Relaxed structures: F-43m ZnTe(100) on Amm2 BaTiO3(100)

4 cells of ZnTe(100) on 5 of BaTiO3(100), with [01-1] along [031]; the film is strained by +4.4% and +4.1% in the plane and −4.9% along its normal. The learned potential PET-MAD placed the film on the substrate, for up to three pairs of terminations. DFT then relaxed up to 6 Å on each side of the interface, with the rest of the substrate held and the rest of the film rigid, and the same atoms of each slab alone.

The strained slab of F-43m ZnTe(100) alone (24 Te and 24 Zn atoms), relaxed in r2SCAN+rVV10:
48
Lattice="-8.0162 4.0134 0 -4.0345 -8.0268 0 0 0 28" pbc="T T F"
Zn -2.931 -4.948 6.641
Zn -4.922 1.073 6.641
Te -5.12 -3.847 6.678
Te -8.754 -2.03 6.677
Te -2.73 -0.023 6.677
Te -7.111 2.174 6.679
Zn -5.939 -5.952 8.194
Zn -9.945 -3.945 8.197
Zn -3.921 -1.94 8.196
Zn -7.929 0.068 8.194
Te -3.929 -6.945 9.667
Te -7.944 -4.955 9.667
Te -1.919 -2.948 9.666
Te -5.92 -0.925 9.666
Zn -2.922 -4.949 11.107
Zn -6.931 -2.942 11.107
Zn -0.905 -0.935 11.107
Zn -4.913 1.071 11.107
Te -4.927 -3.945 12.554
Te -8.935 -1.938 12.554
Te -2.909 0.068 12.554
Te -6.917 2.075 12.554
Zn -5.935 -5.952 14.001
Zn -9.943 -3.945 14.001
Zn -3.918 -1.938 14.001
Zn -7.926 0.068 14.001
Te -3.931 -6.955 15.447
Te -7.939 -4.949 15.447
Te -1.914 -2.942 15.447
Te -5.922 -0.935 15.447
Zn -2.922 -4.949 16.894
Zn -6.931 -2.942 16.894
Zn -0.905 -0.935 16.894
Zn -4.913 1.071 16.894
Te -4.934 -3.94 18.345
Te -8.927 -1.94 18.346
Te -2.901 0.067 18.346
Te -6.925 2.08 18.345
Zn -5.936 -5.95 19.808
Zn -9.944 -3.944 19.808
Zn -3.919 -1.938 19.808
Zn -7.927 0.07 19.808
Te -3.836 -6.761 21.333
Te -8.027 -5.121 21.335
Te -2.001 -3.114 21.335
Te -5.827 -0.741 21.333
Zn -6.922 -2.933 21.359
Zn -0.897 -0.926 21.359

The interface (25 Ba, 75 O, 24 Te, 25 Ti and 24 Zn atoms), relaxed in r2SCAN+rVV10:
173
Lattice="-8.0162 4.0134 0 -4.0345 -8.0268 0 0 0 50.4" pbc="T T F"
O -7.891 -5.929 7.234
O -3.878 -5.929 7.234
O -9.95 -3.867 7.235
O -5.936 -3.867 7.235
O -7.881 -1.916 7.234
O -3.867 -1.916 7.234
O -9.939 0.146 7.235
O -5.926 0.146 7.235
O -1.912 0.146 7.235
O -7.87 2.098 7.234
Ti -6.092 -6.077 7.355
Ti -10.095 -2.063 7.355
Ti -6.081 -2.063 7.355
Ti -2.068 -2.063 7.355
Ti -6.071 1.95 7.355
O -5.973 -5.959 9.234
Ba -12.043 -4.007 9.152
Ba -8.029 -4.007 9.152
Ba -4.016 -4.007 9.152
O -9.976 -1.945 9.234
O -5.963 -1.945 9.234
O -1.949 -1.945 9.234
Ba -8.018 0.006 9.152
Ba -4.005 0.006 9.152
O -5.952 2.068 9.234
Ti -6.096 -6.079 11.236
O -7.94 -5.962 11.22
O -3.927 -5.962 11.22
O -9.984 -3.913 11.221
O -5.971 -3.913 11.221
Ti -10.099 -2.066 11.236
Ti -6.086 -2.066 11.236
Ti -2.073 -2.066 11.236
O -7.93 -1.949 11.22
O -3.916 -1.949 11.22
O -9.974 0.1 11.221
O -5.96 0.1 11.221
O -1.947 0.1 11.221
Ti -6.075 1.947 11.236
O -7.919 2.064 11.22
O -5.981 -5.965 13.201
Ba -12.045 -4.008 13.201
Ba -8.032 -4.008 13.201
Ba -4.019 -4.008 13.201
O -9.984 -1.952 13.201
O -5.97 -1.952 13.201
O -1.957 -1.952 13.201
Ba -8.022 0.005 13.201
Ba -4.008 0.005 13.201
O -5.96 2.062 13.201
Ti -6.077 -6.061 15.187
O -7.961 -5.971 15.187
O -3.948 -5.971 15.187
O -9.995 -3.932 15.187
O -5.982 -3.932 15.187
Ti -10.08 -2.048 15.187
O -7.951 -1.958 15.187
Ti -6.067 -2.048 15.187
O -3.937 -1.958 15.187
Ti -2.054 -2.048 15.187
O -9.985 0.081 15.187
O -5.971 0.081 15.187
O -1.958 0.081 15.187
Ti -6.056 1.965 15.187
O -7.94 2.055 15.187
O -5.981 -5.965 17.173
Ba -12.045 -4.008 17.173
Ba -8.032 -4.008 17.173
Ba -4.019 -4.008 17.173
O -9.984 -1.952 17.173
O -5.97 -1.952 17.173
O -1.957 -1.952 17.173
Ba -8.022 0.005 17.173
Ba -4.008 0.005 17.173
O -5.96 2.062 17.173
Ti -6.077 -6.061 19.159
O -7.961 -5.971 19.159
O -3.948 -5.971 19.159
O -9.995 -3.932 19.159
O -5.982 -3.932 19.159
Ti -10.08 -2.048 19.159
O -7.951 -1.958 19.159
Ti -6.067 -2.048 19.159
O -3.937 -1.958 19.159
Ti -2.054 -2.048 19.159
O -9.985 0.081 19.159
O -5.971 0.081 19.159
O -1.958 0.081 19.159
Ti -6.056 1.965 19.159
O -7.94 2.055 19.159
O -5.982 -6.005 21.125
Ba -12.004 -3.984 21.138
Ba -8.028 -4.016 21.134
Ba -4.041 -4.044 21.134
O -5.938 -1.957 21.121
O -9.987 -1.941 21.123
Ba -7.983 -0.03 21.132
Ba -4.028 0.033 21.138
O -5.979 2.055 21.125
O -1.962 -1.964 21.183
Ti -1.994 -2.027 23.013
O -5.976 -3.976 23.135
O -7.955 -1.992 23.136
O -5.967 0.055 23.15
Ti -6.06 -6.059 23.21
O -7.984 -5.997 23.151
O -3.964 -6 23.154
O -9.993 -3.961 23.163
Ti -10.064 -2.061 23.207
Ti -6.053 -2.059 23.191
O -3.882 -1.971 23.244
O -9.979 0.104 23.212
Ti -6 1.966 23.214
O -7.997 2.052 23.223
O -1.959 -0.004 23.252
O -5.991 -5.954 25.037
O -9.98 -1.966 25.048
O -5.973 -1.992 25.029
Ba -7.974 -0.023 25.041
Ba -8.035 -4.008 25.112
Ba -4.032 -4.035 25.068
Ba -4.001 -0.048 25.145
O -5.929 2.04 25.055
Ba -7.997 3.995 25.14
O -1.868 -2.013 25.669
Zn -1.985 -2.572 27.426
Te -5.952 -6.358 28.534
Te -4.304 -2.108 28.52
Te -8.18 -0.109 28.541
Te -10.3 -4.107 28.553
Zn -8.203 -5.391 28.852
Zn -5.071 -4.182 30
Zn -9.19 -2.083 30.007
Zn -3.096 -0.306 30.033
Zn -7.203 1.81 30.036
Te -7.161 -3.193 31.441
Te -3.152 -5.191 31.525
Te -1.121 -1.197 31.548
Te -5.119 0.833 31.464
Zn -4.156 -7.205 32.939
Zn -8.164 -5.198 32.939
Zn -2.139 -3.191 32.939
Zn -6.147 -1.185 32.939
Te -6.16 -6.201 34.386
Te -10.168 -4.195 34.386
Te -4.143 -2.188 34.386
Te -8.151 -0.181 34.386
Zn -5.151 -4.195 35.833
Zn -9.16 -2.188 35.833
Zn -3.134 -0.181 35.833
Zn -7.142 1.825 35.833
Te -3.147 -5.198 37.28
Te -7.155 -3.191 37.28
Te -1.13 -1.185 37.28
Te -5.138 0.822 37.28
Zn -4.156 -7.205 38.727
Zn -8.164 -5.198 38.727
Zn -2.139 -3.191 38.727
Zn -6.147 -1.185 38.727
Te -6.152 -6.203 40.178
Te -10.176 -4.189 40.178
Te -4.15 -2.183 40.178
Te -8.143 -0.183 40.178
Zn -5.152 -4.193 41.64
Zn -9.161 -2.187 41.641
Zn -3.135 -0.181 41.641
Zn -7.143 1.827 41.64
Zn -4.147 -7.196 43.191
Te -3.052 -5.004 43.166
Te -7.243 -3.364 43.168
Te -1.218 -1.357 43.168
Zn -6.138 -1.176 43.191
Te -5.043 1.016 43.166

The interface (25 Ba, 75 O, 24 Te, 25 Ti and 24 Zn atoms), relaxed in r2SCAN+rVV10:
173
Lattice="-8.0162 4.0134 0 -4.0345 -8.0268 0 0 0 53.76" pbc="T T F"
O -7.891 -5.929 7.452
O -3.878 -5.929 7.452
O -9.95 -3.867 7.453
O -5.936 -3.867 7.453
O -7.881 -1.916 7.452
O -3.867 -1.916 7.452
O -9.939 0.146 7.453
O -5.926 0.146 7.453
O -1.912 0.146 7.453
O -7.87 2.098 7.452
Ti -6.092 -6.077 7.572
Ti -10.095 -2.063 7.572
Ti -6.081 -2.063 7.572
Ti -2.068 -2.063 7.572
Ti -6.071 1.95 7.572
Ba -12.043 -4.007 9.37
Ba -8.029 -4.007 9.37
Ba -4.016 -4.007 9.37
Ba -8.018 0.006 9.37
Ba -4.005 0.006 9.37
O -5.973 -5.959 9.451
O -9.976 -1.945 9.451
O -5.963 -1.945 9.451
O -1.949 -1.945 9.451
O -5.952 2.068 9.451
O -7.94 -5.962 11.438
O -3.927 -5.962 11.438
O -9.984 -3.913 11.438
O -5.971 -3.913 11.438
O -7.93 -1.949 11.438
O -3.916 -1.949 11.438
O -9.974 0.1 11.438
O -5.96 0.1 11.438
O -1.947 0.1 11.438
O -7.919 2.064 11.438
Ti -6.096 -6.079 11.454
Ti -10.099 -2.066 11.454
Ti -6.086 -2.066 11.454
Ti -2.073 -2.066 11.454
Ti -6.075 1.947 11.454
O -5.981 -5.965 13.419
Ba -12.045 -4.008 13.419
Ba -8.032 -4.008 13.419
Ba -4.019 -4.008 13.419
O -9.984 -1.952 13.419
O -5.97 -1.952 13.419
O -1.957 -1.952 13.419
Ba -8.022 0.005 13.419
Ba -4.008 0.005 13.419
O -5.96 2.062 13.419
Ti -6.077 -6.061 15.405
O -7.961 -5.971 15.405
O -3.948 -5.971 15.405
O -9.995 -3.932 15.405
O -5.982 -3.932 15.405
Ti -10.08 -2.048 15.405
O -7.951 -1.958 15.405
Ti -6.067 -2.048 15.405
O -3.937 -1.958 15.405
Ti -2.054 -2.048 15.405
O -9.985 0.081 15.405
O -5.971 0.081 15.405
O -1.958 0.081 15.405
Ti -6.056 1.965 15.405
O -7.94 2.055 15.405
O -5.981 -5.965 17.39
Ba -12.045 -4.008 17.39
Ba -8.032 -4.008 17.39
Ba -4.019 -4.008 17.39
O -9.984 -1.952 17.39
O -5.97 -1.952 17.39
O -1.957 -1.952 17.39
Ba -8.022 0.005 17.39
Ba -4.008 0.005 17.39
O -5.96 2.062 17.39
Ti -6.077 -6.061 19.376
O -7.961 -5.971 19.376
O -3.948 -5.971 19.376
O -9.995 -3.932 19.376
O -5.982 -3.932 19.376
Ti -10.08 -2.048 19.376
O -7.951 -1.958 19.376
Ti -6.067 -2.048 19.376
O -3.937 -1.958 19.376
Ti -2.054 -2.048 19.376
O -9.985 0.081 19.376
O -5.971 0.081 19.376
O -1.958 0.081 19.376
Ti -6.056 1.965 19.376
O -7.94 2.055 19.376
Ba -4.03 -8.018 21.342
O -5.986 -5.968 21.341
Ba -8.027 -4.008 21.342
Ba -4.016 -4.008 21.34
O -9.986 -1.959 21.341
O -5.973 -1.952 21.339
O -1.956 -1.951 21.337
Ba -8.022 0.005 21.341
Ba -4.007 0.007 21.341
O -5.964 2.059 21.352
O -7.981 -5.979 23.379
Ti -6.066 -6.05 23.4
O -3.963 -5.986 23.37
O -10.001 -3.955 23.374
O -5.988 -3.951 23.37
Ti -10.064 -2.049 23.391
O -7.966 -1.972 23.363
Ti -6.049 -2.04 23.395
O -3.956 -1.959 23.36
Ti -2.04 -2.025 23.392
O -9.989 0.068 23.361
O -5.981 0.073 23.377
O -1.967 0.065 23.369
Ti -6.045 1.981 23.39
O -7.954 2.054 23.377
Ba -3.989 -4.013 25.22
Ba -8.044 -0.014 25.23
O -5.99 -5.975 25.281
Ba -8.022 -4.008 25.269
O -9.977 -1.96 25.273
O -5.971 -1.95 25.271
O -1.971 -1.949 25.269
Ba -4.025 0 25.262
Ba -0.007 0.002 25.273
O -5.958 2.068 25.302
Te -6.826 1.651 28.276
Te -5.536 -4.323 28.428
Zn -7.873 0.384 30.205
Zn -5.989 -5.863 30.331
Zn -4.587 -2.918 30.276
Zn -6.457 3.085 30.294
Te -2.223 -3.34 31.462
Te -4.22 -7.391 31.55
Te -8.241 -5.364 31.631
Te -6.262 -1.309 31.553
Zn -3.196 -5.347 32.992
Zn -7.248 -3.314 33.025
Zn -1.25 -1.364 33.007
Zn -5.216 0.637 33.038
Te -5.236 -4.353 34.465
Te -9.244 -2.346 34.465
Te -3.218 -0.339 34.465
Te -7.226 1.667 34.465
Zn -6.244 -6.359 35.912
Zn -10.252 -4.353 35.912
Zn -4.227 -2.346 35.912
Zn -8.235 -0.339 35.912
Te -4.24 -7.363 37.358
Te -8.248 -5.356 37.358
Te -2.223 -3.349 37.358
Te -6.231 -1.343 37.358
Zn -3.231 -5.356 38.805
Zn -7.24 -3.349 38.805
Zn -1.214 -1.343 38.805
Zn -5.222 0.664 38.805
Te -5.236 -4.353 40.252
Te -9.244 -2.346 40.252
Te -3.218 -0.339 40.252
Te -7.226 1.667 40.252
Zn -6.236 -6.34 41.686
Zn -10.264 -4.373 41.69
Zn -4.239 -2.367 41.69
Zn -8.227 -0.32 41.686
Te -4.24 -7.354 43.16
Te -8.243 -5.349 43.158
Te -2.218 -3.343 43.158
Te -6.231 -1.334 43.16
Zn -7.79 -3.061 44.449
Zn -1.765 -1.055 44.449
Zn -10.692 -1.609 44.45
Zn -4.667 0.398 44.45
Te -9.256 -2.365 46.344
Te -3.231 -0.358 46.344

The strained slab of F-43m ZnTe(100) alone (24 Te and 24 Zn atoms), relaxed in r2SCAN+rVV10:
48
Lattice="-8.0162 4.0134 0 -4.0345 -8.0268 0 0 0 32" pbc="T T F"
Te -5.254 -4.36 7.007
Te -7.245 1.66 7.006
Zn -5.977 -5.817 8.888
Zn -4.514 -2.91 8.888
Zn -7.967 0.203 8.888
Zn -6.505 3.11 8.888
Te -4.25 -7.373 10.199
Te -8.259 -5.368 10.197
Te -2.234 -3.361 10.197
Te -6.241 -1.353 10.199
Zn -3.219 -5.379 11.662
Zn -7.27 -3.351 11.661
Zn -1.245 -1.344 11.661
Zn -5.21 0.641 11.662
Te -5.244 -4.364 13.109
Te -9.252 -2.357 13.109
Te -3.226 -0.35 13.109
Te -7.234 1.657 13.109
Zn -6.252 -6.37 14.556
Zn -10.26 -4.364 14.556
Zn -4.235 -2.357 14.556
Zn -8.243 -0.35 14.556
Te -4.248 -7.374 16.003
Te -8.256 -5.367 16.003
Te -2.231 -3.36 16.003
Te -6.239 -1.353 16.003
Zn -3.239 -5.367 17.45
Zn -7.248 -3.36 17.45
Zn -1.222 -1.353 17.45
Zn -5.23 0.653 17.45
Te -5.244 -4.364 18.896
Te -9.252 -2.357 18.896
Te -3.226 -0.35 18.896
Te -7.234 1.657 18.896
Zn -6.244 -6.351 20.33
Zn -10.272 -4.384 20.334
Zn -4.247 -2.377 20.334
Zn -8.235 -0.331 20.33
Te -4.248 -7.365 21.804
Te -8.251 -5.36 21.802
Te -2.226 -3.353 21.802
Te -6.239 -1.345 21.804
Zn -7.798 -3.072 23.094
Zn -10.7 -1.62 23.095
Zn -1.773 -1.065 23.094
Zn -4.675 0.387 23.095
Te -9.264 -2.376 24.988
Te -3.239 -0.369 24.988
